Relaxed structures: Fm-3m Al(110) on P4/mbm Nb3B2(100)

11 cells of Al(110) on 6 of Nb3B2(100), with [2-2-1] along [01-3]; the film is strained by +1.8% and −2.4% in the plane and +0.3% along its normal. The learned potential PET-MAD placed the film on the substrate, for up to three pairs of terminations. DFT then relaxed up to 6 Å on each side of the interface, with the rest of the substrate held and the rest of the film rigid, and the same atoms of each slab alone.

The interface (Al99B48Nb72), relaxed in r2SCAN+rVV10:
219
Lattice="9.867 6.195 0 -9.867 6.195 0 0 0 38.4" pbc="T T F"
Nb -8.223 7.134 7.22
Nb -4.933 7.134 7.22
Nb -1.644 7.134 7.22
Nb 1.645 7.134 7.22
Nb 4.933 7.134 7.22
Nb 8.223 7.134 7.22
B -6.579 5.634 7.712
B -3.29 5.634 7.712
B -0.001 5.634 7.712
B 3.289 5.634 7.712
B 6.578 5.634 7.712
B 0 11.829 7.712
Nb -3.288 3.101 8.033
Nb 0.001 3.101 8.033
Nb 3.29 3.101 8.033
Nb -3.288 9.296 8.033
Nb 0.001 9.296 8.033
Nb 3.29 9.296 8.033
B -0.001 0.735 8.897
B -6.579 6.93 8.897
B -3.29 6.93 8.897
B -0.001 6.93 8.897
B 3.288 6.93 8.897
B 6.577 6.93 8.897
Nb -4.933 5.103 9.313
Nb -1.644 5.103 9.313
Nb 1.645 5.103 9.313
Nb 4.934 5.103 9.313
Nb -1.644 11.298 9.313
Nb 1.645 11.298 9.313
Nb -1.643 2.001 10.157
Nb 1.646 2.001 10.157
Nb -4.932 8.196 10.157
Nb -1.643 8.196 10.157
Nb 1.646 8.196 10.157
Nb 4.935 8.196 10.157
B -3.289 3.747 10.601
B 0 3.747 10.601
B 3.289 3.747 10.601
B -3.289 9.942 10.601
B 0 9.942 10.601
B 3.289 9.942 10.601
Nb 0 0.007 11.271
Nb -6.578 6.202 11.271
Nb -3.289 6.202 11.271
Nb 0 6.202 11.271
Nb 3.289 6.202 11.271
Nb 6.578 6.202 11.271
B -3.289 2.443 11.911
B 0 2.443 11.911
B 3.289 2.443 11.911
B -3.289 8.638 11.911
B 0 8.638 11.911
B 3.289 8.638 11.911
Nb -4.934 4.204 12.362
Nb -1.645 4.204 12.362
Nb 1.645 4.204 12.362
Nb 4.934 4.204 12.362
Nb -1.645 10.399 12.362
Nb 1.645 10.399 12.362
Nb -1.645 1.107 13.246
Nb 1.645 1.107 13.246
Nb -4.934 7.302 13.246
Nb -1.645 7.302 13.246
Nb 1.645 7.302 13.246
Nb 4.934 7.302 13.246
B -6.571 5.542 13.714
B -3.284 5.542 13.719
B 0.001 5.542 13.713
B 3.292 5.543 13.706
B 6.584 5.544 13.71
B 0.003 11.736 13.712
Nb -3.283 3.108 14.345
Nb 0.004 3.103 14.337
Nb 3.3 3.102 14.335
Nb -3.279 9.299 14.342
Nb 0.001 9.301 14.345
Nb 3.293 9.303 14.34
B 0.005 0.654 15.013
B -6.566 6.847 15.018
B -3.277 6.849 15.027
B 0.003 6.85 15.019
B 3.294 6.854 15.006
B 6.585 6.852 15.014
Nb -4.92 5.111 15.473
Nb -1.635 5.106 15.477
Nb 1.653 5.103 15.456
Nb 4.946 5.106 15.459
Nb -1.639 11.304 15.469
Nb 1.652 11.307 15.458
Nb -1.632 1.99 16.331
Nb 1.664 1.984 16.309
Nb -4.909 8.183 16.327
Nb -1.636 8.194 16.348
Nb 1.645 8.196 16.315
Nb 4.945 8.206 16.32
B 3.316 3.791 16.742
B -3.272 3.809 16.796
B 0.018 3.791 16.758
B -3.266 10 16.773
B -0.008 9.995 16.785
B 3.307 10.011 16.766
Nb 0.025 0.023 17.484
Nb -6.552 6.242 17.503
Nb -3.284 6.215 17.532
Nb -0.002 6.185 17.494
Nb 3.311 6.194 17.456
Nb 6.58 6.214 17.49
B -3.276 2.501 18.026
B 0.03 2.49 17.973
B 3.325 2.494 17.981
B -3.273 8.716 18.02
B 0.008 8.684 18.038
B 3.285 8.715 17.993
Nb -1.599 4.103 18.535
Nb 1.698 4.099 18.463
Nb 4.95 4.126 18.487
Nb -4.912 4.176 18.544
Nb 1.651 10.382 18.474
Nb -1.644 10.381 18.572
Al 1.678 7.518 19.057
Al 4.889 7.657 19.088
Al -1.564 1.367 19.152
Al 1.655 1.504 19.201
Al -1.692 7.636 19.187
Al -4.937 7.705 19.274
Al 0.236 5.386 20.312
Al 3.369 5.636 20.284
Al 6.391 5.846 20.303
Al -3.25 5.733 20.409
Al -6.69 5.772 20.388
Al 0.16 9.173 20.418
Al 3.121 9.316 20.44
Al 0.156 11.927 20.42
Al -3.199 2.992 20.572
Al -0.464 2.822 21.203
Al 2.268 3.332 21.256
Al 5.117 3.597 21.32
Al -1.931 10.325 21.549
Al 1.698 7.26 21.743
Al -1.198 6.927 21.762
Al 4.713 7.74 21.806
Al -4.929 4.492 22.178
Al -5.545 7.35 22.296
Al -8.279 7.075 22.463
Al 8.799 6.606 22.739
Al -2.18 4.443 22.792
Al 0.581 4.934 22.956
Al 3.398 5.41 22.953
Al 6.18 5.878 22.973
Al -3.067 8.312 22.998
Al -0.084 8.963 23.081
Al 2.636 9.495 23.057
Al 2.481 3.054 24.133
Al -2.916 2.089 24.194
Al -0.235 2.609 24.209
Al -6.505 5.597 24.313
Al -3.864 6.027 24.331
Al 0.731 11.231 24.301
Al 5.126 3.763 24.363
Al -1.152 6.598 24.416
Al 1.587 7.134 24.422
Al 4.286 7.714 24.436
Al -1.961 10.547 24.384
Al -4.708 3.782 25.791
Al -2.017 4.346 25.791
Al 0.674 4.909 25.791
Al 3.365 5.472 25.791
Al 6.056 6.035 25.791
Al 8.747 6.598 25.791
Al -8.296 7.161 25.791
Al -5.605 7.725 25.791
Al -2.914 8.288 25.791
Al -0.223 8.851 25.791
Al 2.468 9.414 25.791
Al -2.915 2.091 27.237
Al -0.224 2.654 27.237
Al 2.467 3.218 27.237
Al 5.158 3.781 27.237
Al -6.503 5.47 27.237
Al -3.812 6.034 27.237
Al -1.121 6.597 27.237
Al 1.57 7.16 27.237
Al 4.261 7.723 27.237
Al -2.018 10.539 27.237
Al 0.673 11.102 27.237
Al -4.71 3.781 28.603
Al -2.019 4.344 28.603
Al 0.673 4.907 28.603
Al 3.364 5.471 28.603
Al 6.054 6.034 28.603
Al 8.746 6.597 28.603
Al -8.298 7.16 28.603
Al -5.607 7.723 28.603
Al -2.915 8.287 28.603
Al -0.225 8.85 28.603
Al 2.467 9.413 28.603
Al -2.921 2.091 30.082
Al -0.23 2.654 30.082
Al 2.461 3.217 30.082
Al 5.152 3.78 30.082
Al -6.509 5.47 30.082
Al -3.818 6.033 30.082
Al -1.127 6.596 30.082
Al 1.564 7.159 30.082
Al 4.255 7.722 30.082
Al -2.024 10.538 30.082
Al 0.667 11.101 30.082
Al -4.715 3.782 31.402
Al -2.024 4.345 31.402
Al 0.667 4.908 31.402
Al 3.358 5.471 31.402
Al 6.049 6.035 31.402
Al 8.74 6.598 31.402
Al -8.303 7.161 31.402
Al -5.612 7.724 31.402
Al -2.921 8.287 31.402
Al -0.23 8.851 31.402
Al 2.461 9.414 31.402

The strained slab of Fm-3m Al(110) alone (Al99), relaxed in r2SCAN+rVV10:
99
Lattice="9.867 6.195 0 -9.867 6.195 0 0 0 25.6" pbc="T T F"
Al -0.888 0.621 7.154
Al 1.803 1.185 7.154
Al -4.476 4 7.154
Al -1.785 4.563 7.154
Al 0.906 5.126 7.154
Al 3.597 5.689 7.154
Al 6.288 6.253 7.154
Al -5.373 7.943 7.154
Al -2.682 8.506 7.155
Al 0.009 9.069 7.155
Al 2.7 9.632 7.154
Al -2.682 2.311 8.473
Al 0.009 2.874 8.473
Al 2.7 3.437 8.473
Al 5.391 4 8.473
Al -6.27 5.69 8.473
Al -3.579 6.253 8.473
Al -0.888 6.816 8.473
Al 1.803 7.379 8.473
Al 4.494 7.942 8.473
Al -1.785 10.758 8.473
Al 0.906 11.322 8.473
Al -0.888 0.621 9.956
Al 1.804 1.184 9.956
Al -4.476 4 9.956
Al -1.784 4.563 9.956
Al 0.906 5.127 9.956
Al 3.597 5.69 9.956
Al 6.289 6.253 9.956
Al -5.372 7.942 9.956
Al -2.682 8.505 9.956
Al 0.009 9.069 9.956
Al 2.7 9.632 9.956
Al -2.681 2.311 11.354
Al 0.011 2.874 11.354
Al 2.701 3.437 11.354
Al 5.393 4 11.354
Al -6.269 5.69 11.353
Al -3.578 6.253 11.354
Al -0.887 6.816 11.354
Al 1.804 7.379 11.354
Al 4.496 7.943 11.354
Al -1.784 10.758 11.354
Al 0.907 11.322 11.353
Al -0.885 0.622 12.791
Al 1.806 1.185 12.791
Al -4.473 4.001 12.791
Al -1.782 4.564 12.791
Al 0.909 5.127 12.791
Al 3.6 5.691 12.791
Al 6.291 6.254 12.791
Al -5.37 7.943 12.791
Al -2.679 8.506 12.791
Al 0.012 9.07 12.791
Al 2.703 9.633 12.791
Al -2.68 2.31 14.237
Al 0.011 2.873 14.237
Al 2.702 3.436 14.237
Al 5.393 3.999 14.237
Al -6.268 5.689 14.237
Al -3.577 6.252 14.237
Al -0.886 6.815 14.237
Al 1.805 7.378 14.237
Al 4.496 7.942 14.237
Al -1.783 10.758 14.237
Al 0.908 11.321 14.237
Al -0.886 0.621 15.603
Al 1.805 1.184 15.603
Al -4.474 4 15.603
Al -1.783 4.563 15.603
Al 0.908 5.126 15.603
Al 3.599 5.689 15.603
Al 6.29 6.253 15.603
Al -5.371 7.942 15.603
Al -2.68 8.505 15.603
Al 0.011 9.068 15.603
Al 2.702 9.632 15.603
Al -2.686 2.309 17.082
Al 0.005 2.872 17.082
Al 2.696 3.436 17.082
Al 5.387 3.999 17.082
Al -6.274 5.688 17.082
Al -3.583 6.251 17.082
Al -0.892 6.815 17.082
Al 1.799 7.378 17.082
Al 4.49 7.941 17.082
Al -1.789 10.757 17.082
Al 0.902 11.32 17.082
Al -0.892 0.621 18.401
Al 1.799 1.185 18.401
Al -4.48 4 18.401
Al -1.789 4.564 18.401
Al 0.902 5.127 18.401
Al 3.593 5.69 18.401
Al 6.284 6.253 18.401
Al -5.377 7.943 18.401
Al -2.686 8.506 18.401
Al 0.005 9.069 18.401
Al 2.696 9.632 18.401

The interface (Al99B48Nb72), relaxed in r2SCAN+rVV10:
219
Lattice="9.867 6.195 0 -9.867 6.195 0 0 0 38.4" pbc="T T F"
B -3.294 2.503 7.191
B -0.005 2.503 7.191
B 3.284 2.503 7.191
B -3.294 8.698 7.191
B -0.005 8.698 7.191
B 3.284 8.698 7.191
Nb -4.936 4.107 7.427
Nb -1.647 4.107 7.427
Nb 1.642 4.107 7.427
Nb 4.931 4.107 7.427
Nb -1.647 10.302 7.427
Nb 1.642 10.302 7.427
Nb -1.647 1.064 8.19
Nb 1.642 1.064 8.19
Nb -4.936 7.259 8.19
Nb -1.647 7.259 8.19
Nb 1.642 7.259 8.19
Nb 4.931 7.259 8.19
B -6.579 5.501 8.72
B -3.29 5.501 8.72
B -0.001 5.501 8.72
B 3.288 5.501 8.72
B 6.577 5.501 8.72
B -0.001 11.696 8.72
Nb -3.289 3.086 9.391
Nb 0 3.086 9.391
Nb 3.289 3.086 9.391
Nb -3.289 9.281 9.391
Nb 0 9.281 9.391
Nb 3.289 9.281 9.391
B -0.001 0.643 9.967
B -6.579 6.838 9.967
B -3.29 6.838 9.967
B -0.001 6.838 9.967
B 3.288 6.838 9.967
B 6.577 6.838 9.967
Nb -4.933 5.101 10.468
Nb -1.644 5.101 10.468
Nb 1.645 5.101 10.468
Nb 4.934 5.101 10.468
Nb -1.644 11.296 10.468
Nb 1.645 11.296 10.468
Nb -1.644 1.97 11.323
Nb 1.645 1.97 11.323
Nb -4.933 8.165 11.323
Nb -1.644 8.165 11.323
Nb 1.645 8.165 11.323
Nb 4.934 8.165 11.323
B -3.288 3.756 11.812
B 0.001 3.756 11.812
B 3.29 3.756 11.812
B -3.288 9.951 11.812
B 0.001 9.951 11.812
B 3.29 9.951 11.812
Nb 0 0 12.431
Nb -6.578 6.195 12.431
Nb -3.289 6.195 12.431
Nb 0 6.195 12.431
Nb 3.289 6.195 12.431
Nb 6.578 6.195 12.431
B -3.289 2.443 13.085
B 0 2.443 13.085
B 3.289 2.443 13.085
B -3.289 8.639 13.085
B 0 8.639 13.085
B 3.289 8.639 13.085
Nb -4.933 4.196 13.547
Nb -1.647 4.198 13.542
Nb 1.641 4.204 13.544
Nb 4.929 4.205 13.541
Nb -1.644 10.398 13.54
Nb 1.652 10.393 13.543
Nb -1.65 1.093 14.419
Nb 1.645 1.091 14.411
Nb -4.937 7.287 14.409
Nb -1.64 7.292 14.406
Nb 1.65 7.302 14.424
Nb 4.932 7.301 14.428
B -6.57 5.526 14.885
B -3.293 5.534 14.875
B 0.006 5.537 14.877
B 6.564 5.539 14.887
B 3.283 5.556 14.893
B 0.006 11.732 14.882
Nb -3.295 3.06 15.544
Nb -0.004 3.066 15.524
Nb 3.28 3.081 15.514
Nb -3.299 9.266 15.504
Nb 0.016 9.264 15.524
Nb 3.298 9.259 15.567
B -0.004 0.64 16.23
B -6.581 6.848 16.206
B -3.29 6.845 16.201
B 0.007 6.867 16.216
B 3.293 6.88 16.25
B 6.573 6.847 16.26
Nb -4.917 5.109 16.638
Nb -1.652 5.12 16.598
Nb 1.637 5.142 16.626
Nb 4.91 5.13 16.61
Nb -1.638 11.284 16.602
Nb 1.665 11.295 16.615
Nb -4.942 8.132 17.443
Nb -1.643 8.159 17.424
Nb -1.649 1.941 17.497
Nb 1.623 1.95 17.457
Nb 4.959 8.147 17.585
Nb 1.649 8.157 17.568
B -3.313 10 17.739
B -3.279 3.837 17.808
B -0.043 3.833 17.761
B 3.202 3.848 17.75
B 0.043 10.027 17.784
B 3.34 10.002 17.895
Nb -6.565 6.218 18.693
Nb -0.04 6.17 18.679
Nb 6.709 5.878 18.797
Nb -3.218 6.271 18.776
Nb -0.098 12.232 18.783
Al 4.786 3.989 19.088
Nb 3.302 6.057 19.117
Al 1.519 4.044 19.23
Al -1.651 4.093 19.298
Al 1.715 10.453 19.32
Al -4.739 4.199 19.41
Al -2.925 9.067 19.733
Al -0.365 9.06 19.699
Al 3.294 8.628 19.804
Al 1.551 1.615 20.224
Al -1.5 1.553 20.273
Al 5.573 7.669 20.325
Al -5.283 7.939 20.278
Al 1.281 7.241 20.753
Al -1.346 6.754 21.008
Al 8.059 5.082 21.142
Al 5.39 5.016 21.313
Al 2.775 4.195 21.54
Al -6.53 5.95 21.537
Al -3.818 6.097 21.473
Al 0.717 11.78 21.503
Al -0.089 3.592 21.553
Al -2.935 3.239 21.703
Al 3.49 6.848 22.137
Al 2.484 9.619 22.254
Al -0.197 9.331 22.526
Al -2.894 8.909 22.592
Al -1.078 1.209 22.93
Al 1.63 1.673 22.919
Al -5.553 8.426 22.881
Al 0.83 5.702 22.965
Al 6.124 6.954 22.955
Al -4.939 4.395 23.075
Al -1.853 5.123 23.107
Al 5.201 4.553 24.132
Al 7.912 4.989 24.085
Al 2.567 3.967 24.312
Al -3.777 6.774 24.283
Al -1.095 7.426 24.268
Al 1.591 7.959 24.264
Al 4.219 8.39 24.33
Al 0.693 11.797 24.302
Al -2.879 2.853 24.407
Al -0.133 3.381 24.367
Al -6.513 6.228 24.369
Al -1.084 1.142 25.749
Al 1.607 1.705 25.749
Al -4.672 4.521 25.749
Al -1.981 5.084 25.749
Al 0.71 5.647 25.749
Al 3.401 6.211 25.749
Al 6.092 6.774 25.749
Al -5.569 8.463 25.749
Al -2.878 9.027 25.749
Al -0.187 9.59 25.749
Al 2.504 10.153 25.749
Al -2.879 2.83 27.195
Al -0.188 3.393 27.195
Al 2.503 3.956 27.195
Al 5.194 4.519 27.195
Al 7.885 5.083 27.195
Al -6.467 6.209 27.195
Al -3.776 6.772 27.195
Al -1.085 7.335 27.195
Al 1.606 7.899 27.195
Al 4.297 8.462 27.195
Al 0.709 11.841 27.195
Al -1.085 1.141 28.561
Al 1.606 1.704 28.561
Al -4.673 4.52 28.561
Al -1.982 5.083 28.561
Al 0.709 5.646 28.561
Al 3.4 6.21 28.561
Al 6.091 6.773 28.561
Al -5.57 8.462 28.561
Al -2.879 9.025 28.561
Al -0.188 9.589 28.561
Al 2.503 10.152 28.561
Al -2.885 2.829 30.04
Al -0.194 3.393 30.04
Al 2.497 3.956 30.04
Al 5.188 4.519 30.04
Al 7.879 5.082 30.04
Al -6.473 6.208 30.04
Al -3.782 6.771 30.04
Al -1.091 7.335 30.04
Al 1.6 7.898 30.04
Al 4.291 8.461 30.04
Al 0.703 11.84 30.04
Al -1.091 1.141 31.36
Al 1.6 1.705 31.36
Al -4.679 4.521 31.36
Al -1.988 5.084 31.36
Al 0.703 5.647 31.36
Al 3.394 6.21 31.36
Al 6.085 6.773 31.36
Al -5.576 8.463 31.36
Al -2.885 9.026 31.36
Al -0.194 9.589 31.36
Al 2.497 10.152 31.36

The interface (Al99B48Nb72), relaxed in r2SCAN+rVV10:
219
Lattice="9.867 6.195 0 -9.867 6.195 0 0 0 38.4" pbc="T T F"
Nb -0.001 0.138 7.131
Nb -6.579 6.333 7.131
Nb -3.29 6.333 7.131
Nb -0.001 6.333 7.131
Nb 3.288 6.333 7.131
Nb 6.577 6.333 7.131
B -3.289 2.314 7.949
B 0 2.314 7.949
B 3.289 2.314 7.949
B -3.289 8.509 7.949
B 0 8.509 7.949
B 3.289 8.509 7.949
Nb -4.932 4.157 8.207
Nb -1.643 4.157 8.207
Nb 1.646 4.157 8.207
Nb 4.935 4.157 8.207
Nb -1.643 10.352 8.207
Nb 1.646 10.352 8.207
Nb -1.644 1.044 9.091
Nb 1.645 1.044 9.091
Nb -4.933 7.239 9.091
Nb -1.644 7.239 9.091
Nb 1.645 7.239 9.091
Nb 4.934 7.239 9.091
B -6.579 5.496 9.472
B -3.29 5.496 9.472
B -0.001 5.496 9.472
B 3.288 5.496 9.472
B 6.577 5.496 9.472
B -0.001 11.691 9.472
Nb -3.289 3.108 10.161
Nb 0 3.108 10.161
Nb 3.289 3.108 10.161
Nb -3.289 9.303 10.161
Nb 0 9.303 10.161
Nb 3.289 9.303 10.161
B 0 0.637 10.849
B -6.578 6.832 10.849
B -3.289 6.832 10.849
B 0 6.832 10.849
B 3.289 6.832 10.849
B 6.578 6.832 10.849
Nb -4.933 5.087 11.271
Nb -1.644 5.087 11.271
Nb 1.645 5.087 11.271
Nb 4.934 5.087 11.271
Nb -1.644 11.282 11.271
Nb 1.645 11.282 11.271
Nb -1.644 1.992 12.171
Nb 1.645 1.992 12.171
Nb -4.933 8.187 12.171
Nb -1.644 8.187 12.171
Nb 1.645 8.187 12.171
Nb 4.934 8.187 12.171
B -3.289 3.752 12.604
B 0 3.752 12.604
B 3.289 3.752 12.604
B -3.289 9.947 12.604
B 0 9.947 12.604
B 3.289 9.947 12.604
Nb 0 0 13.258
Nb -6.578 6.195 13.258
Nb -3.289 6.195 13.258
Nb 0 6.195 13.258
Nb 3.289 6.195 13.258
Nb 6.578 6.195 13.258
B -3.285 2.447 13.915
B 0 2.448 13.927
B 3.29 2.45 13.921
B -3.29 8.648 13.919
B -0.002 8.645 13.906
B 3.291 8.641 13.9
Nb -4.931 4.214 14.358
Nb -1.64 4.212 14.366
Nb 1.646 4.21 14.372
Nb 4.933 4.218 14.373
Nb -1.647 10.416 14.372
Nb 1.642 10.413 14.355
Nb -4.934 7.311 15.245
Nb -1.649 7.31 15.238
Nb 1.646 7.304 15.224
Nb 4.944 7.304 15.248
Nb -1.637 1.115 15.27
Nb 1.644 1.116 15.259
B -6.577 5.55 15.694
B -3.284 5.543 15.69
B 0 5.536 15.696
B 3.295 5.54 15.706
B 6.585 5.546 15.728
B -0.003 11.745 15.717
Nb -0.012 9.29 16.328
Nb 3.304 9.279 16.31
Nb -3.276 3.08 16.354
Nb 0.004 3.089 16.4
Nb 3.29 3.093 16.378
Nb -3.291 9.299 16.371
B 0.01 0.681 17.036
B -6.576 6.87 17.007
B -3.289 6.876 16.983
B -0.004 6.863 16.984
B 3.295 6.872 16.993
B 6.585 6.882 17.038
Nb -4.928 5.116 17.387
Nb -1.638 5.115 17.398
Nb 1.643 5.116 17.409
Nb 4.933 5.123 17.44
Nb 1.653 11.3 17.395
Nb -1.631 11.325 17.457
Nb 1.629 8.232 18.225
Nb -1.638 8.237 18.341
Nb -1.615 1.982 18.443
Nb 1.66 1.988 18.422
Nb -4.943 8.192 18.354
Nb 4.917 8.198 18.361
B -3.25 3.784 18.594
B 0.002 10 18.63
B 3.302 10.007 18.558
B 0.021 3.817 18.738
B 3.296 3.801 18.688
B -3.292 10.004 18.687
Al -3.286 6.16 19.23
Al -6.598 6.034 19.323
Al -0.011 6.173 19.294
Al 3.246 6.264 19.292
Al 6.574 6.201 19.367
Al 0.12 12.286 19.383
Al -4.692 4.022 20.156
Al -1.697 4.166 20.172
Al 4.897 4.243 20.194
Al 1.707 4.274 20.202
Al -1.667 10.454 20.246
Al 0.065 8.518 20.487
Al 2.812 9.054 20.452
Al -3.357 8.378 20.628
Al 3.315 2.124 20.754
Al 0.204 2.196 20.897
Al -2.491 1.753 21.286
Al 4.723 7.356 21.341
Al 1.818 6.708 21.587
Al 0.957 10.819 21.637
Al -3.261 5.753 21.824
Al -6.219 5.253 21.856
Al 6.574 5.341 22.28
Al 3.853 4.927 22.62
Al 9.121 6.363 22.765
Al -4.188 3.365 22.911
Al -1.479 3.912 22.884
Al 1.16 4.354 22.856
Al -7.941 7.014 22.9
Al -5.138 7.498 22.988
Al -2.408 8.048 23.053
Al 0.244 8.536 23.097
Al 2.982 9.012 23.07
Al 4.79 7.184 24.183
Al -2.45 1.712 24.32
Al 5.631 3.55 24.311
Al -0.618 6.165 24.262
Al 2.065 6.704 24.346
Al -1.562 10.33 24.288
Al 0.222 2.295 24.424
Al 2.945 2.907 24.395
Al -3.305 5.669 24.447
Al 1.127 10.823 24.386
Al -6.02 5.134 24.474
Al -4.235 3.43 25.841
Al -1.544 3.993 25.841
Al 1.147 4.556 25.841
Al 3.838 5.119 25.841
Al 6.529 5.682 25.841
Al 9.22 6.246 25.841
Al -7.823 6.809 25.841
Al -5.132 7.372 25.841
Al -2.441 7.935 25.841
Al 0.25 8.498 25.841
Al 2.941 9.062 25.841
Al -2.442 1.738 27.287
Al 0.249 2.302 27.287
Al 2.94 2.865 27.287
Al -6.03 5.118 27.287
Al -3.339 5.681 27.287
Al -0.648 6.244 27.287
Al 2.043 6.807 27.287
Al 4.734 7.37 27.287
Al -4.236 9.623 27.287
Al -1.545 10.186 27.287
Al 1.146 10.749 27.287
Al -4.237 3.429 28.654
Al -1.546 3.992 28.654
Al 1.145 4.555 28.654
Al 3.836 5.118 28.654
Al 6.527 5.681 28.654
Al 9.218 6.244 28.654
Al -7.825 6.808 28.654
Al -5.134 7.371 28.654
Al -2.443 7.934 28.654
Al 0.248 8.497 28.654
Al 2.939 9.06 28.654
Al -2.448 1.738 30.132
Al 0.243 2.301 30.132
Al 2.934 2.864 30.132
Al -6.036 5.117 30.132
Al -3.345 5.68 30.132
Al -0.654 6.243 30.132
Al 2.037 6.806 30.132
Al 4.728 7.37 30.132
Al -4.242 9.622 30.132
Al -1.551 10.186 30.132
Al 1.14 10.749 30.132
Al -4.242 3.429 31.452
Al -1.551 3.992 31.452
Al 1.14 4.556 31.452
Al 3.831 5.119 31.452
Al 6.522 5.682 31.452
Al 9.213 6.245 31.452
Al -7.83 6.808 31.452
Al -5.139 7.372 31.452
Al -2.448 7.935 31.452
Al 0.243 8.498 31.452
Al 2.934 9.061 31.452
